Relaxed structures from a DFT study of 1,3-dimethylimidazol-2-ylidene adsorbed on bare β-Mo2N(001)

They can include metastable forms and reference structures, such as a clean host or a free molecule. Learned potentials proposed many of the starting structures, and made any amorphous part.

A slab (C5H8Mo64N34), relaxed in r2SCAN+rVV10 with the first 48 atoms held:
111
Lattice="12.0144 0 0 0 12.0144 0 0 0 27" pbc="T T F"
Mo 3.004 0 5
Mo 9.011 0 5
Mo 0 3.004 5
Mo 6.007 3.004 5
Mo 3.004 6.007 5
Mo 9.011 6.007 5
Mo 0 9.011 5
Mo 6.007 9.011 5
N 4.505 1.502 5.111
N 10.513 1.502 5.111
N 1.502 4.505 5.111
N 7.509 4.505 5.111
N 4.505 7.509 5.111
N 10.513 7.509 5.111
N 1.502 10.513 5.111
N 7.509 10.513 5.111
Mo 0 0 5.221
Mo 6.007 0 5.221
Mo 3.004 3.004 5.221
Mo 9.011 3.004 5.221
Mo 0 6.007 5.221
Mo 6.007 6.007 5.221
Mo 3.004 9.011 5.221
Mo 9.011 9.011 5.221
Mo 1.502 1.502 6.975
Mo 7.509 1.502 6.975
Mo 4.505 4.505 6.975
Mo 10.513 4.505 6.975
Mo 1.502 7.509 6.975
Mo 7.509 7.509 6.975
Mo 4.505 10.513 6.975
Mo 10.513 10.513 6.975
N 3.004 0 7.085
N 9.011 0 7.085
N 0 3.004 7.085
N 6.007 3.004 7.085
N 3.004 6.007 7.085
N 9.011 6.007 7.085
N 0 9.011 7.085
N 6.007 9.011 7.085
Mo 4.505 1.502 7.196
Mo 10.513 1.502 7.196
Mo 1.502 4.505 7.196
Mo 7.509 4.505 7.196
Mo 4.505 7.509 7.196
Mo 10.513 7.509 7.196
Mo 1.502 10.513 7.196
Mo 7.509 10.513 7.196
N 1.502 1.492 9.025
N 10.502 4.505 9.026
N 7.516 1.505 9.076
N 4.492 4.496 9.084
N 1.493 7.496 9.084
N 7.51 7.505 9.09
N 4.502 10.513 9.09
N 10.516 10.52 9.076
Mo 0.013 0.019 9.169
Mo 6.012 0.002 9.19
Mo 2.977 2.988 9.187
Mo 9.029 3.016 9.169
Mo 5.993 6.012 9.187
Mo 11.999 5.981 9.188
Mo 3.009 8.996 9.187
Mo 9.013 9.016 9.189
Mo 2.993 0.019 9.321
Mo 0.021 3.025 9.26
Mo 6.007 3.001 9.305
Mo 3.026 6.029 9.304
Mo 9.03 5.997 9.321
Mo 6.009 9.012 9.314
Mo 12.012 9.01 9.305
Mo 8.94 11.943 9.269
Mo 4.506 1.503 10.982
Mo 1.513 4.515 11.019
Mo 7.493 4.494 10.973
Mo 4.504 7.507 10.97
Mo 10.514 7.509 10.982
Mo 1.491 10.496 10.973
Mo 7.507 10.511 10.971
Mo 7.472 1.451 11.064
Mo 10.534 1.522 11.072
Mo 1.414 1.629 11.104
Mo 10.64 4.42 11.103
Mo 4.585 4.55 11.07
Mo 7.539 7.486 11.073
Mo 1.546 7.588 11.07
Mo 4.482 10.542 11.073
Mo 10.462 10.475 11.064
N 3.075 3.023 11.302
N 8.953 3.027 11.285
N 0.021 6.079 11.304
N 0.023 11.954 11.285
N 6.026 6.047 11.395
N 3.044 9.029 11.395
N 8.986 9.003 11.39
N 6 11.99 11.39
C 11.425 2.405 12.701
N 0.781 2.107 13.191
N 11.129 3.777 13.187
C 1.322 3.365 13.602
C 0.374 4.317 13.597
H 0.406 0.153 13.826
H 9.176 3.406 13.828
H 2.352 3.437 13.917
H 0.45 5.347 13.911
C 0.888 1.044 14.219
C 10.072 3.879 14.222
H 1.945 0.842 14.394
H 9.875 4.936 14.409
H 0.398 1.356 15.147
H 10.386 3.378 15.143

A slab (C5H8Mo64N34), relaxed in r2SCAN+rVV10 with the first 48 atoms held:
111
Lattice="12.0144 0 0 0 12.0144 0 0 0 27" pbc="T T F"
Mo 3.004 0 5
Mo 9.011 0 5
Mo 0 3.004 5
Mo 6.007 3.004 5
Mo 3.004 6.007 5
Mo 9.011 6.007 5
Mo 0 9.011 5
Mo 6.007 9.011 5
N 4.505 1.502 5.111
N 10.513 1.502 5.111
N 1.502 4.505 5.111
N 7.509 4.505 5.111
N 4.505 7.509 5.111
N 10.513 7.509 5.111
N 1.502 10.513 5.111
N 7.509 10.513 5.111
Mo 0 0 5.221
Mo 6.007 0 5.221
Mo 3.004 3.004 5.221
Mo 9.011 3.004 5.221
Mo 0 6.007 5.221
Mo 6.007 6.007 5.221
Mo 3.004 9.011 5.221
Mo 9.011 9.011 5.221
Mo 1.502 1.502 6.975
Mo 7.509 1.502 6.975
Mo 4.505 4.505 6.975
Mo 10.513 4.505 6.975
Mo 1.502 7.509 6.975
Mo 7.509 7.509 6.975
Mo 4.505 10.513 6.975
Mo 10.513 10.513 6.975
N 3.004 0 7.085
N 9.011 0 7.085
N 0 3.004 7.085
N 6.007 3.004 7.085
N 3.004 6.007 7.085
N 9.011 6.007 7.085
N 0 9.011 7.085
N 6.007 9.011 7.085
Mo 4.505 1.502 7.196
Mo 10.513 1.502 7.196
Mo 1.502 4.505 7.196
Mo 7.509 4.505 7.196
Mo 4.505 7.509 7.196
Mo 10.513 7.509 7.196
Mo 1.502 10.513 7.196
Mo 7.509 10.513 7.196
N 4.511 4.5 9.049
N 1.495 7.515 9.033
N 1.506 1.509 9.075
N 7.51 1.501 9.089
N 10.528 4.511 9.079
N 7.502 7.505 9.075
N 4.5 10.497 9.079
N 10.499 10.527 9.08
Mo 0.002 0.022 9.187
Mo 3.01 3.023 9.163
Mo 9.029 2.998 9.189
Mo 0.021 6.035 9.179
Mo 5.988 6.001 9.164
Mo 2.976 8.99 9.179
Mo 8.989 9.01 9.186
Mo 6.013 11.997 9.189
Mo 9.007 0.004 9.313
Mo 6.002 3.009 9.308
Mo 12.004 2.993 9.307
Mo 3.008 6.003 9.277
Mo 9.028 6.018 9.301
Mo 6.019 9.022 9.306
Mo 11.992 9.034 9.289
Mo 2.993 11.998 9.301
Mo 4.508 1.469 10.967
Mo 10.512 1.509 10.97
Mo 7.542 4.503 10.967
Mo 1.568 4.557 11.01
Mo 4.454 7.443 11.01
Mo 10.525 7.511 10.974
Mo 1.5 10.5 10.974
Mo 7.502 10.513 10.97
Mo 1.458 1.438 11.062
Mo 7.475 1.536 11.074
Mo 4.509 4.503 11.128
Mo 10.451 4.483 11.067
Mo 1.563 7.449 11.144
Mo 7.573 7.553 11.062
Mo 10.529 10.496 11.06
Mo 4.527 10.575 11.067
N 2.998 2.908 11.253
N 6.104 6.013 11.253
N 11.956 5.994 11.305
N 3.017 9.07 11.305
N 6.039 0.006 11.393
N 9.005 2.972 11.393
N 9.034 9.04 11.387
N 11.985 11.992 11.387
C 2.448 6.564 12.739
N 2.177 5.156 13.118
N 3.857 6.837 13.119
C 3.464 4.586 13.396
C 4.427 5.55 13.396
H 3.538 3.567 13.745
H 5.446 5.476 13.746
H 0.276 5.489 13.915
H 3.522 8.738 13.913
C 1.188 4.976 14.208
C 4.038 7.827 14.206
H 0.99 3.91 14.324
H 5.104 8.028 14.318
H 1.567 5.399 15.144
H 3.62 7.448 15.144

A slab (C5H8Mo64N34), relaxed in r2SCAN+rVV10 with the first 48 atoms held:
111
Lattice="12.0144 0 0 0 12.0144 0 0 0 27" pbc="T T F"
Mo 3.004 0 5
Mo 9.011 0 5
Mo 0 3.004 5
Mo 6.007 3.004 5
Mo 3.004 6.007 5
Mo 9.011 6.007 5
Mo 0 9.011 5
Mo 6.007 9.011 5
N 4.505 1.502 5.111
N 10.513 1.502 5.111
N 1.502 4.505 5.111
N 7.509 4.505 5.111
N 4.505 7.509 5.111
N 10.513 7.509 5.111
N 1.502 10.513 5.111
N 7.509 10.513 5.111
Mo 0 0 5.221
Mo 6.007 0 5.221
Mo 3.004 3.004 5.221
Mo 9.011 3.004 5.221
Mo 0 6.007 5.221
Mo 6.007 6.007 5.221
Mo 3.004 9.011 5.221
Mo 9.011 9.011 5.221
Mo 1.502 1.502 6.975
Mo 7.509 1.502 6.975
Mo 4.505 4.505 6.975
Mo 10.513 4.505 6.975
Mo 1.502 7.509 6.975
Mo 7.509 7.509 6.975
Mo 4.505 10.513 6.975
Mo 10.513 10.513 6.975
N 3.004 0 7.085
N 9.011 0 7.085
N 0 3.004 7.085
N 6.007 3.004 7.085
N 3.004 6.007 7.085
N 9.011 6.007 7.085
N 0 9.011 7.085
N 6.007 9.011 7.085
Mo 4.505 1.502 7.196
Mo 10.513 1.502 7.196
Mo 1.502 4.505 7.196
Mo 7.509 4.505 7.196
Mo 4.505 7.509 7.196
Mo 10.513 7.509 7.196
Mo 1.502 10.513 7.196
Mo 7.509 10.513 7.196
N 1.502 1.502 9.024
N 7.509 1.502 9.08
N 4.496 4.5 9.078
N 10.519 4.504 9.078
N 1.502 7.509 9.081
N 7.509 7.509 9.086
N 4.499 10.514 9.078
N 10.522 10.517 9.077
Mo 0.031 0.018 9.179
Mo 2.972 2.985 9.181
Mo 9.01 3.005 9.185
Mo 0.004 6.003 9.194
Mo 6.002 6.001 9.187
Mo 2.999 9.014 9.194
Mo 9.016 9.017 9.186
Mo 6.007 12.012 9.185
Mo 3 0.012 9.325
Mo 9.014 0.004 9.303
Mo 0.004 2.991 9.325
Mo 6.004 2.999 9.303
Mo 3.008 6.01 9.304
Mo 9.012 6.008 9.306
Mo 6.006 9.009 9.305
Mo 12.009 9.006 9.303
Mo 4.518 1.505 10.977
Mo 10.499 1.498 10.977
Mo 1.505 4.508 10.987
Mo 7.511 4.504 10.97
Mo 4.508 7.507 10.969
Mo 10.511 7.51 10.969
Mo 1.499 10.509 10.988
Mo 7.507 10.513 10.969
Mo 7.51 1.501 11.069
Mo 4.555 4.541 11.064
Mo 10.503 4.495 11.063
Mo 1.501 7.506 11.069
Mo 7.508 7.509 11.073
Mo 4.517 10.522 11.062
Mo 10.461 10.476 11.063
Mo 1.503 1.499 11.167
N 3.042 3.021 11.295
N 11.974 11.996 11.289
N 9.003 3.005 11.368
N 6.026 6.019 11.385
N 11.998 6.015 11.366
N 3.021 8.999 11.362
N 8.992 8.997 11.384
N 6.015 12.013 11.368
H 2.399 10.893 13.138
H 0.624 4.096 13.169
H 0.597 10.705 13.325
C 1.499 1.481 13.362
H 2.419 4.257 13.391
C 1.529 11.028 13.808
C 1.477 3.938 13.854
N 1.467 0.4 14.209
N 1.517 2.544 14.23
H 1.309 4.547 14.74
H 1.687 10.403 14.685
C 1.465 0.784 15.532
C 1.497 2.134 15.546
H 1.444 0.07 16.336
H 1.506 2.831 16.364

A slab (C5H8Mo64N34), relaxed in rev-vdW-DF2 with the first 48 atoms held:
111
Lattice="12.0456 0 0 0 12.0456 0 0 0 27.0702" pbc="T T F"
Mo 3.012 0 5.013
Mo 9.034 0 5.013
Mo 0 3.012 5.013
Mo 6.023 3.012 5.013
Mo 3.012 6.023 5.013
Mo 9.034 6.023 5.013
Mo 0 9.034 5.013
Mo 6.023 9.034 5.013
N 4.517 1.506 5.124
N 10.54 1.506 5.124
N 1.506 4.517 5.124
N 7.529 4.517 5.124
N 4.517 7.529 5.124
N 10.54 7.529 5.124
N 1.506 10.54 5.124
N 7.529 10.54 5.124
Mo 0 0 5.235
Mo 6.023 0 5.235
Mo 3.012 3.012 5.235
Mo 9.034 3.012 5.235
Mo 0 6.023 5.235
Mo 6.023 6.023 5.235
Mo 3.012 9.034 5.235
Mo 9.034 9.034 5.235
Mo 1.506 1.506 6.993
Mo 7.529 1.506 6.993
Mo 4.517 4.517 6.993
Mo 10.54 4.517 6.993
Mo 1.506 7.529 6.993
Mo 7.529 7.529 6.993
Mo 4.517 10.54 6.993
Mo 10.54 10.54 6.993
N 3.012 0 7.103
N 9.034 0 7.103
N 0 3.012 7.103
N 6.023 3.012 7.103
N 3.012 6.023 7.103
N 9.034 6.023 7.103
N 0 9.034 7.103
N 6.023 9.034 7.103
Mo 4.517 1.506 7.215
Mo 10.54 1.506 7.215
Mo 1.506 4.517 7.215
Mo 7.529 4.517 7.215
Mo 4.517 7.529 7.215
Mo 10.54 7.529 7.215
Mo 1.506 10.54 7.215
Mo 7.529 10.54 7.215
N 1.508 1.51 9.099
N 7.529 1.506 9.112
N 4.523 4.512 9.077
N 10.552 4.522 9.104
N 1.499 7.535 9.06
N 7.525 7.527 9.099
N 4.513 10.528 9.104
N 10.528 10.553 9.104
Mo 0.002 0.015 9.207
Mo 3.016 3.029 9.189
Mo 9.048 3.006 9.208
Mo 0.018 6.046 9.206
Mo 6.006 6.018 9.189
Mo 2.988 9.017 9.206
Mo 9.019 9.033 9.207
Mo 6.029 12.033 9.208
Mo 9.031 0.004 9.331
Mo 6.017 3.018 9.331
Mo 12.037 3.002 9.322
Mo 3.016 6.018 9.291
Mo 9.049 6.031 9.322
Mo 6.033 9.044 9.322
Mo 12.026 9.054 9.308
Mo 3.003 12.031 9.322
Mo 4.522 1.471 11.007
Mo 10.542 1.512 11.009
Mo 7.564 4.512 11.007
Mo 1.57 4.57 11.046
Mo 4.465 7.465 11.045
Mo 10.55 7.534 11.014
Mo 1.501 10.531 11.015
Mo 7.522 10.538 11.009
Mo 1.468 1.451 11.094
Mo 7.503 1.532 11.105
Mo 10.49 4.495 11.098
Mo 7.584 7.567 11.093
Mo 10.553 10.527 11.093
Mo 4.54 10.591 11.098
Mo 4.517 4.519 11.169
Mo 1.563 7.472 11.173
N 3.007 2.915 11.279
N 6.12 6.028 11.278
N 11.991 6.012 11.334
N 3.023 9.09 11.334
N 6.052 0.001 11.408
N 9.034 2.982 11.408
N 9.053 9.061 11.402
N 12.02 12.028 11.402
C 2.468 6.569 12.758
N 2.19 5.162 13.147
N 3.876 6.848 13.146
C 3.485 4.58 13.404
C 4.457 5.553 13.404
H 3.555 3.563 13.781
H 5.475 5.481 13.781
H 0.291 5.519 13.97
H 3.52 8.746 13.969
C 4.049 7.829 14.25
C 1.209 4.991 14.251
H 0.997 3.919 14.369
H 5.121 8.041 14.365
H 1.608 5.408 15.191
H 3.633 7.43 15.191

A slab (C5H8Mo64N34), relaxed in vdW-DF2 with the first 48 atoms held:
111
Lattice="12.3616 0 0 0 12.3616 0 0 0 27.7803" pbc="T T F"
Mo 3.091 0 5.144
Mo 9.271 0 5.144
Mo 0 3.091 5.144
Mo 6.181 3.091 5.144
Mo 3.091 6.181 5.144
Mo 9.271 6.181 5.144
Mo 0 9.271 5.144
Mo 6.181 9.271 5.144
N 4.635 1.545 5.259
N 10.817 1.545 5.259
N 1.545 4.635 5.259
N 7.726 4.635 5.259
N 4.635 7.726 5.259
N 10.817 7.726 5.259
N 1.545 10.817 5.259
N 7.726 10.817 5.259
Mo 0 0 5.372
Mo 6.181 0 5.372
Mo 3.091 3.091 5.372
Mo 9.271 3.091 5.372
Mo 0 6.181 5.372
Mo 6.181 6.181 5.372
Mo 3.091 9.271 5.372
Mo 9.271 9.271 5.372
Mo 1.545 1.545 7.177
Mo 7.726 1.545 7.177
Mo 4.635 4.635 7.177
Mo 10.817 4.635 7.177
Mo 1.545 7.726 7.177
Mo 7.726 7.726 7.177
Mo 4.635 10.817 7.177
Mo 10.817 10.817 7.177
N 3.091 0 7.29
N 9.271 0 7.29
N 0 3.091 7.29
N 6.181 3.091 7.29
N 3.091 6.181 7.29
N 9.271 6.181 7.29
N 0 9.271 7.29
N 6.181 9.271 7.29
Mo 4.635 1.545 7.404
Mo 10.817 1.545 7.404
Mo 1.545 4.635 7.404
Mo 7.726 4.635 7.404
Mo 4.635 7.726 7.404
Mo 10.817 7.726 7.404
Mo 1.545 10.817 7.404
Mo 7.726 10.817 7.404
N 4.638 4.634 9.319
N 1.537 7.734 9.305
N 7.728 1.544 9.37
N 1.552 1.555 9.357
N 10.837 4.644 9.358
N 7.717 7.719 9.357
N 4.627 10.796 9.359
N 10.803 10.83 9.359
Mo 0.002 0.022 9.46
Mo 3.093 3.105 9.451
Mo 9.287 3.088 9.461
Mo 0.031 6.215 9.461
Mo 6.166 6.179 9.451
Mo 3.057 9.24 9.462
Mo 9.249 9.27 9.46
Mo 6.183 12.346 9.461
Mo 9.268 0.003 9.623
Mo 6.178 3.093 9.608
Mo 12.347 3.075 9.618
Mo 3.095 6.177 9.582
Mo 9.289 6.19 9.609
Mo 6.196 9.286 9.617
Mo 12.335 9.297 9.6
Mo 3.081 12.344 9.609
Mo 4.633 1.521 11.314
Mo 10.816 1.555 11.319
Mo 7.75 4.638 11.314
Mo 10.829 7.724 11.321
Mo 1.548 10.804 11.322
Mo 7.716 10.817 11.319
Mo 1.499 1.474 11.406
Mo 7.695 1.576 11.417
Mo 4.648 4.622 11.42
Mo 10.74 4.599 11.407
Mo 1.604 4.677 11.353
Mo 4.595 7.667 11.354
Mo 7.797 7.772 11.406
Mo 10.836 10.797 11.402
Mo 4.672 10.892 11.407
Mo 1.617 7.655 11.5
N 3.091 3.01 11.609
N 6.26 6.18 11.608
N 12.291 6.16 11.627
N 3.111 9.342 11.628
N 6.215 0.015 11.724
N 9.256 3.056 11.724
N 9.293 9.304 11.716
N 12.329 12.34 11.717
C 2.472 6.798 13.176
N 2.2 5.373 13.576
N 3.896 7.068 13.576
C 3.482 4.829 13.963
C 4.44 5.785 13.962
H 3.562 3.8 14.277
H 0.223 5.662 14.27
H 5.468 5.704 14.278
H 3.605 9.043 14.274
C 1.134 5.192 14.629
C 4.076 8.132 14.632
H 0.967 4.124 14.772
H 5.145 8.3 14.774
H 1.446 5.658 15.57
H 3.612 7.817 15.572
